Relaxed surfaces of Re3B (R-3c)

Miller indices refer to the conventional cell with roughly a = 5.1 Å, c = 13.8 Å. A slab's termination, or an adsorbate's site, needn't be the most stable one. Unless it was free, the lattice is the bulk crystal's, which may come from another functional.

A (01-12) slab (12 B and 36 Re atoms), relaxed in r2SCAN:
48
Lattice="5.4211 0 0 0 10.2033 0 0 0 25.6474" pbc="T T F"
Re 3.905 0.886 7.336
Re 1.187 1.669 7.336
B 0.202 0.279 8.466
B 2.907 2.27 8.455
Re 4.827 3.241 8.642
Re 2.123 9.511 8.626
B 0.208 5.249 8.723
B 2.922 7.496 8.717
Re 2.038 4.168 8.779
Re 4.748 8.585 8.759
Re 1.202 6.845 9.739
Re 3.916 5.904 9.752
Re 3.981 0.814 9.94
Re 1.275 1.746 9.942
Re 3.226 3.417 10.929
Re 0.507 4.219 10.918
Re 3.212 8.528 10.896
Re 0.519 9.345 10.899
Re 2.462 5.886 12.088
Re 5.17 6.84 12.074
Re 2.458 0.796 12.192
Re 5.175 1.788 12.203
B 0.62 0 12.824
B 0.62 5.102 12.824
B 3.341 7.627 12.793
B 3.321 2.577 12.855
Re 1.486 8.416 13.445
Re 4.204 9.408 13.455
Re 1.492 3.364 13.574
Re 4.199 4.317 13.559
Re 0.721 0.858 14.749
Re 0.733 5.984 14.729
Re 3.436 6.787 14.718
Re 3.449 1.676 14.752
Re 5.387 8.458 15.706
Re 2.68 9.39 15.708
Re 0.038 3.358 15.909
Re 2.745 4.299 15.896
Re 1.914 1.618 16.888
B 3.74 2.707 16.931
B 1.032 4.955 16.925
Re 4.623 6.036 16.869
Re 4.538 0.693 17.021
Re 1.835 6.962 17.006
B 3.754 7.933 17.192
B 1.038 9.924 17.182
Re 0.054 8.534 18.311
Re 2.757 9.318 18.311

A (01-12) slab (6 B and 18 Re atoms), relaxed in r2SCAN with the first 8 atoms held:
24
Lattice="5.1017 0 0 0 5.4211 0 0 0 24.4832" pbc="T T F"
Re 4.301 2.422 10.969
Re 3.351 5.133 10.969
B 0 0.62 11.66
B 2.551 3.331 11.66
Re 1.75 1.529 12.35
Re 0.801 4.239 12.35
Re 4.152 0.775 13.514
Re 3.5 3.486 13.514
B 4.868 0.196 7.486
B 2.785 2.907 7.486
Re 0.831 2.041 7.632
Re 1.72 4.752 7.632
Re 3.358 1.202 8.609
Re 4.294 3.913 8.609
Re 0.88 0.489 9.76
Re 1.67 3.2 9.76
Re 1.75 0.003 14.547
Re 0.801 2.713 14.547
B 0.239 1.082 15.942
Re 3.354 1.883 15.89
B 2.311 3.793 15.942
Re 4.299 4.594 15.89
Re 1.67 0.152 17.09
Re 0.881 2.862 17.09

A (10-14) slab (8 B and 24 Re atoms), relaxed in r2SCAN:
32
Lattice="5.1017 0 0 0 7.4442 0 0 0 24.3191" pbc="T T F"
B 2.707 0.261 7.566
Re 0.746 1.046 7.641
B 2.395 3.983 7.566
Re 4.356 4.768 7.641
Re 3.389 2.182 8.232
Re 1.713 5.904 8.232
Re 0.849 3.28 8.934
Re 4.253 7.003 8.934
Re 1.808 0.722 9.934
Re 3.294 4.444 9.934
Re 4.126 1.869 10.802
B 5.091 3.72 10.809
Re 0.976 5.591 10.802
B 0.01 7.442 10.809
Re 1.738 2.918 11.681
Re 3.363 6.64 11.681
Re 0.812 0.578 12.638
Re 4.289 4.3 12.638
Re 3.527 1.627 13.517
B 2.54 3.498 13.51
Re 1.575 5.349 13.517
B 2.561 7.22 13.51
Re 0.743 2.775 14.385
Re 4.359 6.497 14.385
Re 1.702 0.216 15.385
Re 3.4 3.938 15.385
Re 4.264 1.315 16.087
Re 0.838 5.037 16.087
Re 1.805 2.45 16.678
Re 3.296 6.172 16.678
B 4.946 3.236 16.753
B 0.156 6.958 16.753

A (0001) slab (12 B and 36 Re atoms), relaxed in r2SCAN:
48
Lattice="5.1017 0 0 0 8.8364 0 0 0 28.1734" pbc="T T F"
B 5.069 0.037 7.287
Re 4.504 1.618 8.491
Re 1.618 3.191 8.527
Re 4.168 4.259 8.524
Re 1.951 5.838 8.543
Re 4.05 7.498 8.482
Re 1.628 8.528 8.519
B 2.538 1.451 9.243
B 0.018 5.911 9.362
Re 3.474 0.044 10.642
Re 0.845 1.41 10.65
Re 3.334 2.976 10.654
Re 0.92 4.41 10.663
Re 3.375 5.797 10.68
Re 0.781 7.43 10.669
B 5.094 2.936 11.824
B 2.55 7.37 11.798
Re 1.754 0.085 12.938
Re 4.153 1.457 12.93
Re 1.76 2.862 12.928
Re 4.283 4.499 12.934
Re 1.608 5.882 12.932
Re 4.288 7.293 12.937
B 0 0 14.087
B 2.551 4.418 14.087
Re 0.814 1.544 15.237
Re 3.494 2.954 15.241
Re 0.818 4.337 15.239
Re 3.342 5.974 15.245
Re 0.949 7.38 15.244
Re 3.348 8.751 15.235
B 0.008 5.901 16.349
B 2.551 1.466 16.375
Re 4.321 1.406 17.505
Re 1.726 3.039 17.493
Re 4.181 4.426 17.51
Re 1.768 5.86 17.52
Re 4.256 7.426 17.524
Re 1.628 8.793 17.531
B 5.083 2.925 18.812
B 2.563 7.385 18.931
Re 3.151 2.999 19.63
Re 0.934 4.577 19.65
Re 3.484 5.646 19.646
Re 3.473 0.308 19.654
Re 1.052 1.339 19.691
Re 0.598 7.218 19.682
B 0.033 8.799 20.886

A (11-23) slab (20 B and 60 Re atoms), relaxed in r2SCAN:
80
Lattice="5.4211 0 0 -0.6201 17.0081 0 0 0 25.6458" pbc="T T F"
B 2.852 0.783 7.873
B -0.074 9.071 7.953
Re 0.962 12.928 8.111
Re 3.595 13.487 8.253
Re 4.723 1.638 8.374
Re 0.047 5.041 8.395
Re 1.765 10.038 8.405
B -0.036 14.847 8.404
Re 3.419 16.035 8.385
Re 1.108 7.35 8.474
Re 2.932 5.289 8.594
Re 2.134 2.651 8.703
Re 3.595 8.17 8.712
Re 4.595 10.959 8.656
Re 0.51 16.9 8.701
B 2.629 11.835 9.144
B 0.235 3.203 9.369
B -0.163 13.645 9.82
Re 1.748 14.711 10.266
Re 3.213 0.773 10.387
Re 0.207 9.196 10.408
Re 3.873 3.391 10.52
Re 4.82 6.279 10.487
Re 0.936 11.871 10.514
B 2.931 5.269 10.626
Re 0.553 1.448 10.724
Re 2.964 9.926 10.689
Re 4.52 15.579 10.732
Re 2.137 7.201 10.805
Re 3.636 12.735 10.875
Re 1.134 4.251 10.98
B 2.684 16.056 11.611
B 0.333 7.57 11.794
Re 4.848 10.85 12.517
Re 0.23 13.749 12.485
Re 2.451 2.373 12.623
Re 0.873 16.459 12.566
Re 3.899 8.008 12.701
B 0.62 1.355 12.823
Re 3.166 5.308 12.754
B 3.021 9.859 12.823
Re 2.142 11.71 12.944
Re 2.876 14.411 12.892
Re 4.21 0.338 13.023
Re 5.168 3.26 13.08
Re 1.194 8.869 13.129
Re 0.39 5.969 13.161
B 0.287 12.149 13.852
B 3.358 3.663 14.035
Re -0.514 15.468 14.666
Re 2.405 6.984 14.771
Re 3.904 12.518 14.841
Re 0.687 1.263 14.922
Re 1.521 4.14 14.914
Re 3.077 9.793 14.956
B 3.11 14.45 15.02
Re 5.105 7.848 15.132
Re 2.168 16.327 15.125
Re 0.413 10.522 15.238
Re 1.221 13.439 15.158
Re 3.449 1.938 15.259
Re 4.293 5.007 15.38
B 0.783 6.074 15.826
B 0.385 16.516 16.277
B 3.412 7.884 16.502
Re 4.527 0.059 16.943
Re 0.11 2.818 16.945
Re 2.446 11.549 16.934
Re 1.446 8.76 16.99
Re 3.109 14.43 17.052
B 0.656 4.872 17.242
Re 4.276 9.681 17.241
Re 4.934 12.368 17.172
Re 1.939 1.073 17.272
Re 2.622 3.684 17.261
Re 0.573 14.677 17.251
Re 2.446 6.232 17.392
Re 5.079 6.791 17.535
B 0.694 10.647 17.693
B 3.809 1.928 17.773
